Relaxed structures: Tl(0001) on MgTiO3(10−14) (ilmenite structure)

The metal film is strained to fit the substrate, and the learned potential PET-MAD placed it. DFT then relaxed the substrate's upper half and the film's two nearest planes, with the rest of the film rigid.

The strained film alone (44 Tl atoms), relaxed in r2SCAN+rVV10:
44
Lattice="-3.3125 8.3449 0 -11.8112 -4.1725 0 0 0 32.5266" pbc="T T F"
Tl -12.802 -1.416 18.274
Tl -9.871 0.471 18.348
Tl -3.915 0.873 18.275
Tl -12.919 2.005 18.331
Tl -10.01 3.909 18.283
Tl -7.082 5.793 18.31
Tl -9.752 -2.944 18.399
Tl -6.819 -1.028 18.365
Tl -6.961 2.373 18.428
Tl -4.032 4.278 18.393
Tl -4.172 7.679 18.408
Tl -10.987 -1.353 21.075
Tl -4.969 -0.968 21.078
Tl -8.052 0.524 21.116
Tl -2.08 0.945 21.06
Tl -11.079 2.075 21.073
Tl -5.106 2.425 21.112
Tl -14.142 3.56 21.124
Tl -8.192 3.964 21.073
Tl -2.173 4.329 21.082
Tl -11.206 5.464 21.095
Tl -5.271 5.841 21.1
Tl -9.908 -2.911 23.745
Tl -6.988 -1.014 23.745
Tl -10.039 0.503 23.745
Tl -4.068 0.882 23.745
Tl -13.09 2.02 23.745
Tl -7.119 2.4 23.745
Tl -1.148 2.779 23.745
Tl -10.17 3.917 23.745
Tl -4.199 4.296 23.745
Tl -7.25 5.814 23.745
Tl -4.33 7.71 23.745
Tl -7.918 -2.784 26.503
Tl -10.969 -1.267 26.503
Tl -4.998 -0.888 26.503
Tl -8.049 0.629 26.503
Tl -2.078 1.009 26.503
Tl -11.1 2.147 26.503
Tl -5.129 2.526 26.503
Tl -14.151 3.664 26.503
Tl -8.18 4.043 26.503
Tl -2.209 4.423 26.503
Tl -5.259 5.94 26.503

The substrate's slab alone (24 Mg, 72 O and 24 Ti atoms), relaxed in r2SCAN+rVV10:
120
Lattice="-3.3125 8.3449 0 -11.8112 -4.1725 0 0 0 32.5266" pbc="T T F"
O -12.745 -1.721 5.5
O -9.912 2.451 5.5
O -7.08 6.624 5.5
O -10.352 -0.049 6.15
O -1.374 -0.049 6.15
O -7.519 4.124 6.15
O -6.463 -0.955 6.184
O -12.608 3.217 6.184
O -3.63 3.217 6.184
Ti -11.407 1.843 6.477
Ti -2.428 1.843 6.477
Ti -8.574 6.015 6.477
Mg -8.418 -0.275 6.618
Mg -14.564 3.898 6.618
Mg -5.585 3.898 6.618
Ti -11.648 -1.131 6.797
Ti -8.815 3.041 6.797
Ti -5.982 7.214 6.797
O -12.727 0.54 7.119
O -3.749 0.54 7.119
Mg -5.741 0.718 7.056
O -9.894 4.713 7.119
Mg -11.886 4.89 7.056
Mg -2.908 4.89 7.056
O -10.54 -2.712 7.176
O -7.707 1.461 7.176
O -4.874 5.633 7.176
O -10.497 2.239 8
O -1.518 2.239 8
O -7.664 6.412 8
O -8.418 -1.578 8.139
O -5.585 2.595 8.139
O -2.752 6.767 8.139
O -11.096 -0.743 8.873
O -2.118 -0.743 8.873
O -6.142 0.107 8.94
O -8.263 3.429 8.873
O -12.287 4.28 8.94
O -3.309 4.28 8.94
Ti -10.104 -2.263 9.178
Mg -13.109 -0.222 9.203
Mg -4.131 -0.222 9.203
Ti -7.271 1.909 9.178
Mg -10.276 3.95 9.203
Ti -4.438 6.082 9.178
Ti -7.402 -1.073 9.631
Mg -10.489 1.04 9.638
Mg -1.51 1.04 9.638
Ti -13.548 3.1 9.631
Ti -4.569 3.1 9.631
Mg -7.656 5.212 9.638
O -11.334 -3.472 9.895
O -8.501 0.7 9.895
O -12.532 1.576 9.949
O -3.553 1.576 9.949
O -5.668 4.873 9.895
O -9.699 5.748 9.949
O -9.06 -1.806 10.678
O -6.227 2.367 10.678
O -3.394 6.539 10.678
O -4.189 -1.39 10.857
O -10.335 2.782 10.857
O -1.357 2.782 10.857
O -6.863 -0.602 11.582
O -10.894 0.275 11.637
O -1.916 0.275 11.637
O -13.008 3.571 11.582
O -4.03 3.571 11.582
O -8.061 4.447 11.637
Mg -8.906 -0.066 11.894
Ti -11.992 2.047 11.901
Ti -3.014 2.047 11.901
Mg -15.052 4.107 11.894
Mg -6.073 4.107 11.894
Ti -9.159 6.219 11.901
Mg -9.119 -2.977 12.328
Mg -6.286 1.196 12.328
Mg -3.453 5.368 12.328
Ti -12.123 -0.934 12.355
Ti -3.145 -0.934 12.355
Ti -9.29 3.238 12.355
O -13.253 0.867 12.592
O -4.274 0.867 12.592
O -10.42 5.039 12.592
O -11.132 -2.456 12.659
O -8.3 1.716 12.659
O -5.467 5.889 12.659
O -4.833 -1.622 13.394
O -10.979 2.551 13.394
O -2 2.551 13.394
O -8.898 -1.266 13.531
O -6.065 2.906 13.531
O -3.232 7.079 13.531
O -11.688 -0.488 14.353
O -2.709 -0.488 14.353
O -6.67 0.432 14.411
O -8.855 3.684 14.353
O -12.816 4.604 14.411
O -3.837 4.604 14.411
Mg -4.677 0.254 14.474
Mg -10.823 4.427 14.474
Mg -1.844 4.427 14.474
Ti -10.582 -2.07 14.734
Ti -7.749 2.103 14.734
Ti -4.916 6.275 14.734
Mg -10.979 1.247 14.913
Mg -2.001 1.247 14.913
Mg -8.146 5.42 14.913
Ti -7.99 -0.871 15.053
Ti -14.136 3.301 15.053
Ti -5.157 3.301 15.053
O -6.789 -2.246 15.347
O -12.934 1.926 15.347
O -3.956 1.926 15.347
O -11.877 -3.151 15.381
O -9.045 1.021 15.381
O -6.212 5.194 15.381
O -9.484 -1.48 16.03
O -6.651 2.693 16.03
O -3.818 6.865 16.03

The strained film alone (44 Tl atoms), relaxed in r2SCAN+rVV10:
44
Lattice="-3.3125 8.3449 0 -11.8112 -4.1725 0 0 0 32.5266" pbc="T T F"
Tl -9.741 -2.903 18.42
Tl -12.792 -1.386 18.42
Tl -6.82 -1.007 18.42
Tl -9.871 0.511 18.42
Tl -3.9 0.89 18.42
Tl -12.922 2.028 18.42
Tl -6.951 2.407 18.42
Tl -10.002 3.924 18.42
Tl -4.031 4.304 18.42
Tl -7.082 5.821 18.42
Tl -4.162 7.718 18.42
Tl -10.937 -1.391 21.153
Tl -4.966 -1.012 21.153
Tl -8.017 0.506 21.153
Tl -2.046 0.885 21.153
Tl -11.068 2.023 21.153
Tl -5.097 2.402 21.153
Tl -14.119 3.54 21.153
Tl -8.148 3.919 21.153
Tl -2.177 4.299 21.153
Tl -11.199 5.437 21.153
Tl -5.228 5.816 21.153
Tl -9.835 -2.929 23.791
Tl -12.886 -1.412 23.791
Tl -6.915 -1.033 23.791
Tl -9.966 0.485 23.791
Tl -3.995 0.864 23.791
Tl -13.017 2.002 23.791
Tl -7.046 2.381 23.791
Tl -10.097 3.898 23.791
Tl -4.126 4.278 23.791
Tl -7.177 5.795 23.791
Tl -4.256 7.692 23.791
Tl -10.896 -1.286 26.549
Tl -4.925 -0.906 26.549
Tl -7.976 0.611 26.549
Tl -2.005 0.99 26.549
Tl -11.027 2.128 26.549
Tl -5.055 2.508 26.549
Tl -14.077 3.645 26.549
Tl -8.106 4.025 26.549
Tl -2.135 4.404 26.549
Tl -11.157 5.542 26.549
Tl -5.186 5.921 26.549
